Relaxed structures from a DFT study of Ag on Ir's site at the intrinsic stacking fault on (111) in Ir (Fm-3m)

They can include metastable forms and reference structures, such as a clean host or a free molecule. Learned potentials proposed many of the starting structures, and made any amorphous part.

A guest at one site (AgIr131), relaxed in r2SCAN:
132
Lattice="8.1569 -4.7094 0 0 9.4187 0 0 0 24.4309" pbc="T T T"
Ir 5.437 -3.138 2.213
Ir 1.359 -0.785 2.213
Ir 4.078 -0.785 2.212
Ir 6.796 -0.785 2.213
Ir 0 1.57 2.213
Ir 2.719 1.57 2.213
Ir 5.439 1.571 2.213
Ir 1.359 3.925 2.212
Ir 4.08 3.925 2.213
Ir 6.797 3.924 2.212
Ir 0 6.278 2.213
Ir 2.719 6.278 2.213
Ir 2.72 -1.569 4.428
Ir 5.441 -1.572 4.439
Ir 1.359 0.785 4.435
Ir 4.078 0.784 4.428
Ir 6.797 0.785 4.431
Ir 0.001 3.14 4.428
Ir 2.718 3.14 4.428
Ir 5.435 3.138 4.439
Ir 8.156 3.14 4.428
Ir 1.359 5.498 4.439
Ir 4.078 5.494 4.431
Ir 6.797 5.493 4.428
Ir 6.791 -2.351 6.65
Ir 0 0 6.655
Ir 2.719 0 6.655
Ir 5.436 0.002 6.654
Ir 8.156 -0.002 6.654
Ir 1.359 2.355 6.655
Ir 4.085 2.358 6.65
Ir 6.8 2.355 6.654
Ir 2.72 4.707 6.654
Ir 5.439 4.712 6.654
Ir 1.359 7.057 6.65
Ir 4.076 7.064 6.654
Ir 8.137 -3.128 8.841
Ir 2.739 1.581 8.841
Ir 1.359 8.611 8.841
Ir 5.438 -3.138 8.869
Ir 4.064 -0.777 8.881
Ir 6.796 -0.786 8.869
Ir 5.438 1.572 8.869
Ir 1.359 3.908 8.881
Ir 4.08 3.923 8.869
Ir 6.812 3.933 8.881
Ir 0.002 6.278 8.869
Ir 2.717 6.278 8.869
Ir 5.439 -1.57 11.089
Ir 8.142 -1.534 11.089
Ag 1.359 0.785 11.092
Ir 4.117 0.779 11.089
Ir 6.797 0.785 11.085
Ir 5.437 3.139 11.089
Ir 8.133 3.109 11.089
Ir 2.733 3.176 11.089
Ir 1.359 5.496 11.089
Ir 4.078 5.494 11.085
Ir 6.759 5.489 11.089
Ir 2.743 7.818 11.089
Ir 4.066 -0.778 13.326
Ir 6.799 -0.784 13.338
Ir 5.438 1.568 13.338
Ir 8.155 1.571 13.338
Ir 1.359 3.91 13.326
Ir 4.077 3.925 13.338
Ir 6.81 3.932 13.326
Ir 2.72 6.28 13.338
Ir 5.438 6.277 13.338
Ir 8.136 -3.127 13.364
Ir 2.74 1.582 13.364
Ir 1.359 8.609 13.364
Ir 1.359 0.785 15.533
Ir 2.721 -1.571 15.555
Ir 5.436 -1.569 15.55
Ir 4.081 0.784 15.555
Ir 6.797 0.785 15.553
Ir 0 3.142 15.555
Ir 2.719 3.142 15.555
Ir 5.44 3.141 15.55
Ir 8.154 3.138 15.555
Ir 1.359 5.492 15.55
Ir 4.078 5.494 15.553
Ir 6.795 5.493 15.555
Ir 4.078 -2.354 17.765
Ir 6.796 -2.354 17.768
Ir 0.002 0.001 17.765
Ir 2.717 0.001 17.765
Ir 5.437 0 17.765
Ir 1.359 2.353 17.765
Ir 4.08 2.356 17.768
Ir 6.798 2.355 17.765
Ir 0.001 4.709 17.765
Ir 2.718 4.709 17.765
Ir 5.439 4.709 17.765
Ir 1.359 7.062 17.768
Ir 5.439 -3.14 19.989
Ir 1.359 -0.784 19.989
Ir 4.079 -0.785 19.988
Ir 6.798 -0.785 19.989
Ir 0 1.57 19.989
Ir 2.719 1.57 19.989
Ir 5.437 1.569 19.989
Ir 1.359 3.925 19.988
Ir 4.077 3.924 19.989
Ir 6.797 3.924 19.988
Ir 0 6.28 19.989
Ir 2.719 6.28 19.989
Ir 6.797 -3.925 22.207
Ir 2.72 -1.57 22.207
Ir 5.437 -1.569 22.207
Ir 1.359 0.785 22.208
Ir 4.079 0.784 22.207
Ir 6.797 0.785 22.206
Ir 0 3.14 22.207
Ir 2.719 3.14 22.207
Ir 5.439 3.14 22.207
Ir 1.359 5.493 22.207
Ir 4.078 5.494 22.206
Ir -0.001 7.849 22.207
Ir 4.078 -2.355 24.426
Ir 6.797 -2.355 24.427
Ir 0.001 0.001 24.423
Ir 2.718 0.001 24.423
Ir 5.438 0 24.426
Ir 1.359 2.353 24.423
Ir 4.078 2.355 24.427
Ir 6.797 2.355 24.426
Ir 0 4.709 24.426
Ir 2.719 4.709 24.426
Ir 5.438 4.709 24.426
Ir 1.359 7.064 24.427

A guest at one site (AgIr131), relaxed in r2SCAN:
132
Lattice="8.1569 -4.7094 0 0 9.4187 0 0 0 24.4309" pbc="T T T"
Ir 5.438 -3.14 2.213
Ir 8.156 -3.141 2.208
Ir 4.08 -0.786 2.208
Ir 6.801 -0.787 2.219
Ir 2.719 1.57 2.213
Ir 5.439 1.569 2.208
Ir 1.36 3.926 2.208
Ir 4.078 3.926 2.208
Ir 6.794 3.923 2.219
Ir 0 6.279 2.213
Ir 2.719 6.283 2.219
Ir 1.358 8.633 2.208
Ir 6.799 -3.923 4.432
Ir 5.436 -1.57 4.432
Ir 8.154 -1.568 4.428
Ir 1.359 0.785 4.428
Ir 4.079 0.785 4.428
Ir 6.796 0.786 4.432
Ir 2.719 3.14 4.428
Ir 5.441 3.141 4.428
Ir 1.359 5.492 4.432
Ir 4.079 5.492 4.432
Ir 0.002 7.849 4.432
Ir 2.719 7.846 4.428
Ir 2.719 -0.028 6.617
Ir 1.335 2.369 6.617
Ir 4.103 2.369 6.617
Ir 6.796 -2.352 6.656
Ir 0.012 0.007 6.667
Ir 5.426 0.007 6.667
Ir 8.154 -0.001 6.656
Ir 6.798 2.357 6.656
Ir 2.719 4.696 6.667
Ir 5.441 4.709 6.656
Ir 1.361 7.062 6.656
Ir 4.076 7.062 6.656
Ir 5.438 -3.14 8.87
Ir 8.125 -3.138 8.876
Ir 4.093 -0.813 8.876
Ir 6.796 -0.784 8.877
Ag 2.719 1.57 8.856
Ir 5.47 1.571 8.876
Ir 6.799 3.925 8.877
Ir 1.342 3.952 8.876
Ir 4.095 3.952 8.876
Ir 0 6.279 8.87
Ir 2.719 6.278 8.877
Ir 1.344 8.605 8.876
Ir 6.797 -3.925 11.092
Ir 2.719 -1.558 11.079
Ir 5.438 -1.569 11.092
Ir 1.347 0.778 11.128
Ir 4.091 0.778 11.128
Ir 6.797 0.784 11.092
Ir 0.01 3.134 11.079
Ir 5.428 3.134 11.079
Ir 2.719 3.154 11.128
Ir 1.36 5.494 11.092
Ir 4.078 5.494 11.092
Ir 0 7.849 11.092
Ir 5.438 -3.14 13.337
Ir 8.153 -3.139 13.34
Ir 4.08 -0.789 13.34
Ir 6.797 -0.785 13.338
Ir 2.719 1.57 13.326
Ir 5.442 1.571 13.34
Ir 1.357 3.927 13.34
Ir 4.081 3.927 13.34
Ir 6.798 3.925 13.338
Ir 0 6.279 13.337
Ir 2.719 6.279 13.338
Ir 1.358 8.63 13.34
Ir 6.797 -3.924 15.55
Ir 2.719 -1.57 15.551
Ir 5.437 -1.57 15.55
Ir 1.36 0.785 15.552
Ir 4.078 0.785 15.552
Ir 6.798 0.786 15.55
Ir 0 3.14 15.551
Ir 2.719 3.139 15.552
Ir 5.438 3.14 15.551
Ir 1.359 5.494 15.55
Ir 4.079 5.494 15.55
Ir 0 7.848 15.55
Ir 4.078 -2.353 17.765
Ir 6.799 -2.355 17.765
Ir 0 0 17.764
Ir 2.719 0 17.764
Ir 5.438 0 17.764
Ir 1.36 2.355 17.764
Ir 4.078 2.355 17.764
Ir 6.796 2.354 17.765
Ir 0.001 4.709 17.765
Ir 2.719 4.71 17.764
Ir 5.437 4.709 17.765
Ir 1.36 7.065 17.765
Ir 5.438 -3.14 19.986
Ir 1.36 -0.786 19.986
Ir 4.078 -0.786 19.986
Ir 6.797 -0.784 19.988
Ir -0.001 1.57 19.986
Ir 2.719 1.57 19.99
Ir 5.438 1.57 19.986
Ir 1.359 3.925 19.986
Ir 4.079 3.925 19.986
Ir 6.798 3.925 19.988
Ir 0 6.279 19.986
Ir 2.719 6.278 19.988
Ir 6.797 -3.924 22.206
Ir 2.719 -1.57 22.206
Ir 5.438 -1.57 22.206
Ir 1.36 0.785 22.202
Ir 4.078 0.785 22.202
Ir 6.797 0.785 22.206
Ir 0 3.14 22.206
Ir 2.719 3.139 22.202
Ir 5.438 3.14 22.206
Ir 1.359 5.494 22.206
Ir 4.079 5.494 22.206
Ir 0 7.849 22.206
Ir 6.797 -2.354 24.425
Ir 0.001 0.001 24.422
Ir 2.719 0 24.424
Ir 5.437 0.001 24.422
Ir 8.156 0 24.425
Ir 1.36 2.355 24.424
Ir 4.078 2.355 24.424
Ir 6.798 2.355 24.425
Ir 2.719 4.708 24.422
Ir 5.439 4.709 24.425
Ir 1.36 7.063 24.425
Ir 4.078 7.063 24.425

A guest at one site (AgIr131), relaxed in r2SCAN:
132
Lattice="8.1569 -4.7094 0 0 9.4187 0 0 0 24.4309" pbc="T T T"
Ir 4.082 -2.356 -0.001
Ir 4.075 2.353 -0.001
Ir 0 4.713 -0.001
Ir 5.436 -3.138 2.208
Ir 1.36 -0.785 2.209
Ir 4.077 -0.782 2.212
Ir 6.796 -0.787 2.212
Ir 0 1.571 2.209
Ir 2.721 1.571 2.208
Ir 5.441 1.57 2.212
Ir 1.361 3.922 2.212
Ir 4.08 3.927 2.212
Ir 6.797 3.924 2.209
Ir 0 6.276 2.208
Ir 2.716 6.279 2.212
Ir 6.778 -3.913 4.397
Ir 2.709 -1.564 4.443
Ir 5.436 -1.571 4.431
Ir 1.379 0.796 4.397
Ir 4.078 0.788 4.431
Ir 6.8 0.784 4.431
Ir 0 3.128 4.443
Ir 2.721 3.138 4.431
Ir 5.448 3.146 4.443
Ir 1.357 5.493 4.431
Ir 4.078 5.497 4.431
Ir 0 7.826 4.397
Ir 4.078 -2.354 6.659
Ir 6.779 -2.324 6.659
Ag 0 0 6.656
Ir 2.755 0 6.659
Ir 5.438 0 6.659
Ir 6.78 2.323 6.659
Ir 1.378 2.386 6.659
Ir 4.079 2.355 6.659
Ir 0 4.709 6.659
Ir 2.719 4.709 6.659
Ir 5.402 4.71 6.659
Ir 1.377 7.033 6.659
Ir 5.448 -3.145 8.865
Ir 1.378 -0.795 8.914
Ir 4.079 -0.788 8.877
Ir 6.8 -0.783 8.877
Ir 0 1.591 8.914
Ir 2.709 1.564 8.865
Ir 5.435 1.571 8.877
Ir 1.357 3.927 8.877
Ir 4.078 3.921 8.877
Ir 6.779 3.914 8.914
Ir 0 6.291 8.865
Ir 2.722 6.281 8.877
Ir 6.793 -3.922 11.099
Ir 2.721 -1.571 11.096
Ir 5.441 -1.569 11.089
Ir 1.363 0.787 11.099
Ir 4.077 0.782 11.089
Ir 6.795 0.787 11.089
Ir 0 3.142 11.096
Ir 2.716 3.14 11.089
Ir 5.436 3.139 11.096
Ir 1.361 5.497 11.089
Ir 4.08 5.491 11.089
Ir 0 7.844 11.099
Ir 5.436 -3.138 13.339
Ir 1.362 -0.786 13.339
Ir 4.077 -0.785 13.334
Ir 6.798 -0.786 13.334
Ir 0 1.572 13.339
Ir 2.721 1.571 13.339
Ir 5.438 1.571 13.334
Ir 1.359 3.924 13.334
Ir 4.08 3.924 13.334
Ir 6.795 3.923 13.339
Ir 0 6.277 13.339
Ir 2.719 6.28 13.334
Ir 6.797 -3.924 15.549
Ir 5.439 -1.57 15.548
Ir 1.36 0.785 15.549
Ir 4.078 0.783 15.548
Ir 6.797 0.786 15.548
Ir 2.717 3.14 15.548
Ir 1.36 5.496 15.548
Ir 4.079 5.493 15.548
Ir 0 7.849 15.549
Ir 2.72 -1.57 15.55
Ir 0 3.141 15.55
Ir 5.437 3.139 15.55
Ir 4.078 -2.354 17.764
Ir 6.797 -2.354 17.762
Ir 0 0 17.763
Ir 2.719 0 17.762
Ir 5.438 0 17.761
Ir 1.36 2.355 17.762
Ir 4.079 2.355 17.764
Ir 6.797 2.354 17.762
Ir 0 4.709 17.764
Ir 2.719 4.709 17.761
Ir 5.437 4.71 17.762
Ir 1.359 7.064 17.762
Ir 5.438 -3.14 19.987
Ir 1.359 -0.785 19.982
Ir 4.079 -0.785 19.986
Ir 6.797 -0.785 19.986
Ir 0 1.569 19.982
Ir 2.719 1.57 19.987
Ir 5.438 1.569 19.986
Ir 1.36 3.925 19.986
Ir 4.078 3.925 19.986
Ir 6.798 3.925 19.982
Ir 0 6.28 19.987
Ir 2.719 6.279 19.986
Ir 6.798 -3.925 22.205
Ir 2.717 -1.569 22.202
Ir 5.437 -1.569 22.205
Ir 1.359 0.785 22.205
Ir 4.079 0.786 22.205
Ir 6.798 0.784 22.205
Ir 0 3.138 22.202
Ir 2.72 3.14 22.205
Ir 5.439 3.14 22.202
Ir 1.359 5.493 22.205
Ir 4.077 5.495 22.205
Ir 0 7.849 22.205
Ir 6.798 -2.354 24.419
Ir 0 0 24.424
Ir 2.719 -0.001 24.419
Ir 5.438 0 24.424
Ir 1.359 2.355 24.419
Ir 6.796 2.355 24.419
Ir 2.719 4.709 24.424
Ir 5.437 4.709 24.419
Ir 1.36 7.064 24.419

A guest at one site (AgIr131), relaxed in r2SCAN:
132
Lattice="8.1569 -4.7094 0 0 9.4187 0 0 0 24.4309" pbc="T T T"
Ir 0.012 0.007 0.003
Ir 5.426 0.007 0.003
Ir 2.719 4.696 0.003
Ir 5.438 -3.14 2.215
Ir 8.121 -3.14 2.215
Ir 4.096 -0.816 2.215
Ir 6.797 -0.785 2.215
Ag 2.719 1.57 2.216
Ir 5.474 1.57 2.215
Ir 6.797 3.924 2.215
Ir 1.342 3.955 2.215
Ir 4.096 3.955 2.215
Ir 0 6.279 2.215
Ir 2.719 6.279 2.215
Ir 1.342 8.603 2.215
Ir 2.719 -1.557 4.427
Ir 5.44 -1.57 4.439
Ir 6.798 0.783 4.439
Ir 0.011 3.133 4.427
Ir 5.427 3.133 4.427
Ir 8.154 3.14 4.439
Ir 1.361 5.496 4.439
Ir 4.077 5.496 4.439
Ir 6.796 5.492 4.439
Ir 1.339 0.773 4.473
Ir 4.099 0.773 4.473
Ir 2.719 3.163 4.473
Ir 4.08 -2.352 6.662
Ir 6.799 -2.358 6.662
Ir 2.719 -0.001 6.665
Ir 5.44 -0.001 6.667
Ir 1.358 2.355 6.665
Ir 4.079 2.355 6.665
Ir 6.796 2.352 6.662
Ir 0.003 4.709 6.662
Ir 2.719 4.712 6.667
Ir 5.435 4.709 6.662
Ir 8.155 4.708 6.667
Ir 1.358 7.067 6.662
Ir 5.438 -3.14 8.876
Ir 1.36 -0.786 8.881
Ir 4.078 -0.786 8.881
Ir 6.794 -0.783 8.87
Ir 0 1.571 8.881
Ir 2.719 1.57 8.875
Ir 5.438 1.571 8.881
Ir 1.358 3.924 8.881
Ir 4.08 3.924 8.881
Ir 6.801 3.926 8.87
Ir 0 6.279 8.876
Ir 2.719 6.275 8.87
Ir 2.719 -1.568 11.091
Ir 5.439 -1.571 11.089
Ir 1.36 0.785 11.09
Ir 4.078 0.785 11.09
Ir 6.799 0.784 11.089
Ir 0.002 3.139 11.091
Ir 2.719 3.139 11.09
Ir 5.436 3.139 11.091
Ir 8.156 3.139 11.089
Ir 1.359 5.496 11.089
Ir 4.079 5.496 11.089
Ir 6.796 5.494 11.089
Ir 5.438 -3.14 13.331
Ir 1.359 -0.785 13.335
Ir 4.079 -0.785 13.335
Ir 6.797 -0.785 13.335
Ir -0.001 1.569 13.335
Ir 2.719 1.57 13.334
Ir 5.439 1.569 13.335
Ir 1.36 3.925 13.335
Ir 4.078 3.925 13.335
Ir 6.798 3.925 13.335
Ir 0 6.279 13.331
Ir 2.719 6.279 13.335
Ir 6.797 -3.925 15.548
Ir 2.719 -1.571 15.547
Ir 5.439 -1.57 15.548
Ir 1.361 0.786 15.543
Ir 4.077 0.786 15.543
Ir 6.798 0.784 15.548
Ir -0.001 3.14 15.547
Ir 2.719 3.138 15.543
Ir 5.439 3.14 15.547
Ir 1.36 5.495 15.548
Ir 4.078 5.495 15.548
Ir -0.001 7.849 15.548
Ir 4.078 -2.355 17.761
Ir 6.797 -2.354 17.761
Ir 0.002 0.001 17.759
Ir 2.719 0 17.761
Ir 5.436 0.001 17.759
Ir 1.359 2.355 17.761
Ir 4.079 2.355 17.761
Ir 6.798 2.355 17.761
Ir -0.001 4.709 17.761
Ir 2.719 4.707 17.759
Ir 5.439 4.709 17.761
Ir 1.36 7.063 17.761
Ir 5.438 -3.14 19.983
Ir 1.359 -0.785 19.979
Ir 4.079 -0.785 19.979
Ir 6.8 -0.787 19.99
Ir -0.001 1.569 19.979
Ir 2.719 1.57 19.985
Ir 5.438 1.569 19.979
Ir 1.36 3.925 19.979
Ir 4.078 3.925 19.979
Ir 6.794 3.923 19.99
Ir 0 6.279 19.983
Ir 2.719 6.283 19.99
Ir 6.799 -3.921 22.203
Ir 5.434 -1.57 22.203
Ir 8.154 -1.568 22.198
Ir 1.359 0.785 22.201
Ir 4.079 0.785 22.201
Ir 6.795 0.788 22.203
Ir 2.719 3.14 22.201
Ir 5.44 3.141 22.198
Ir 1.358 5.491 22.203
Ir 4.08 5.491 22.203
Ir 0.004 7.849 22.203
Ir 2.719 7.846 22.198
Ir 6.797 -2.352 24.422
Ir 2.719 -0.023 24.389
Ir 8.154 -0.001 24.422
Ir 1.34 2.366 24.389
Ir 4.098 2.366 24.389
Ir 6.798 2.357 24.422
Ir 5.441 4.709 24.422
Ir 1.362 7.062 24.422
Ir 4.076 7.062 24.422

A guest at one site (AgIr131), relaxed in r2SCAN:
132
Lattice="8.1569 -4.7094 0 0 9.4187 0 0 0 24.4309" pbc="T T T"
Ir 5.449 -3.146 2.207
Ir 4.079 -0.788 2.219
Ir 6.8 -0.783 2.219
Ir 2.707 1.563 2.207
Ir 5.435 1.571 2.219
Ir 1.357 3.926 2.219
Ir 4.078 3.921 2.219
Ir 0 6.292 2.207
Ir 2.722 6.28 2.219
Ir 1.379 -0.796 2.254
Ir 0 1.592 2.254
Ir 6.778 3.913 2.254
Ir 6.796 -3.924 4.441
Ir 2.722 -1.572 4.442
Ir 5.441 -1.57 4.438
Ir 1.361 0.786 4.441
Ir 4.077 0.782 4.438
Ir 6.796 0.788 4.438
Ir 0 3.143 4.442
Ir 2.716 3.139 4.438
Ir 5.435 3.138 4.442
Ir 1.361 5.497 4.438
Ir 4.08 5.491 4.438
Ir 0 7.848 4.441
Ir 4.075 -2.353 6.654
Ir 6.797 -2.354 6.666
Ir 0 0 6.66
Ir 2.72 0 6.666
Ir 5.438 0 6.662
Ir 1.36 2.355 6.666
Ir 4.082 2.357 6.654
Ir 6.797 2.354 6.666
Ir 0 4.705 6.654
Ir 2.719 4.709 6.662
Ir 5.437 4.71 6.666
Ir 1.359 7.063 6.666
Ir 5.438 -3.14 8.877
Ir 1.359 -0.785 8.876
Ir 4.079 -0.786 8.875
Ir 6.798 -0.784 8.875
Ir 0 1.569 8.876
Ir 2.718 1.569 8.877
Ir 5.437 1.57 8.875
Ir 1.359 3.926 8.875
Ir 4.078 3.923 8.875
Ir 6.798 3.925 8.876
Ir 0 6.28 8.877
Ir 2.72 6.279 8.875
Ir 6.798 -3.925 11.091
Ir 2.718 -1.57 11.087
Ir 5.438 -1.569 11.088
Ir 1.359 0.785 11.091
Ir 4.079 0.784 11.088
Ir 6.797 0.785 11.088
Ir 0 3.139 11.087
Ir 2.719 3.14 11.088
Ir 5.438 3.14 11.087
Ir 1.36 5.494 11.088
Ir 4.078 5.494 11.088
Ir 0 7.849 11.091
Ir 5.438 -3.14 13.335
Ir 1.359 -0.785 13.33
Ir 4.079 -0.784 13.333
Ir 6.797 -0.785 13.333
Ir 0 1.57 13.33
Ir 2.718 1.57 13.335
Ir 5.438 1.569 13.333
Ir 1.36 3.924 13.333
Ir 4.078 3.925 13.333
Ir 6.798 3.925 13.33
Ir 0 6.28 13.335
Ir 2.719 6.279 13.333
Ir 6.798 -3.925 15.545
Ir 2.718 -1.569 15.544
Ir 5.437 -1.57 15.546
Ir 1.359 0.785 15.545
Ir 4.079 0.786 15.546
Ir 6.798 0.784 15.546
Ir 0 3.139 15.544
Ir 2.72 3.14 15.546
Ir 5.438 3.14 15.544
Ir 1.359 5.493 15.546
Ir 4.078 5.495 15.546
Ir 0 7.849 15.545
Ir 4.082 -2.357 17.767
Ir 6.797 -2.354 17.755
Ir 0 0 17.761
Ir 2.72 0 17.755
Ir 5.438 0 17.759
Ir 1.359 2.355 17.755
Ir 4.075 2.353 17.767
Ir 6.797 2.354 17.755
Ir 0 4.714 17.767
Ir 2.719 4.709 17.759
Ir 5.437 4.709 17.755
Ir 1.36 7.064 17.755
Ir 5.435 -3.138 19.979
Ir 1.361 -0.786 19.98
Ir 4.077 -0.782 19.983
Ir 6.796 -0.788 19.983
Ir 0 1.571 19.98
Ir 2.722 1.572 19.979
Ir 5.441 1.57 19.983
Ir 1.361 3.921 19.983
Ir 4.08 3.927 19.983
Ir 6.796 3.924 19.98
Ir 0 6.275 19.979
Ir 2.716 6.279 19.983
Ir 6.778 -3.913 22.167
Ir 2.707 -1.563 22.214
Ir 5.435 -1.571 22.202
Ir 1.379 0.796 22.167
Ir 4.079 0.788 22.202
Ir 6.8 0.783 22.202
Ir 0 3.126 22.214
Ir 2.722 3.138 22.202
Ir 5.449 3.146 22.214
Ir 1.357 5.492 22.202
Ir 4.078 5.497 22.202
Ir 0 7.827 22.167
Ir 4.078 -2.355 24.426
Ir 6.779 -2.324 24.426
Ag 0 0 24.426
Ir 2.755 0 24.426
Ir 5.438 0 24.426
Ir 6.779 2.324 24.426
Ir 1.377 2.386 24.426
Ir 4.078 2.355 24.426
Ir 0 4.709 24.426
Ir 2.719 4.709 24.426
Ir 5.402 4.709 24.426
Ir 1.377 7.033 24.426
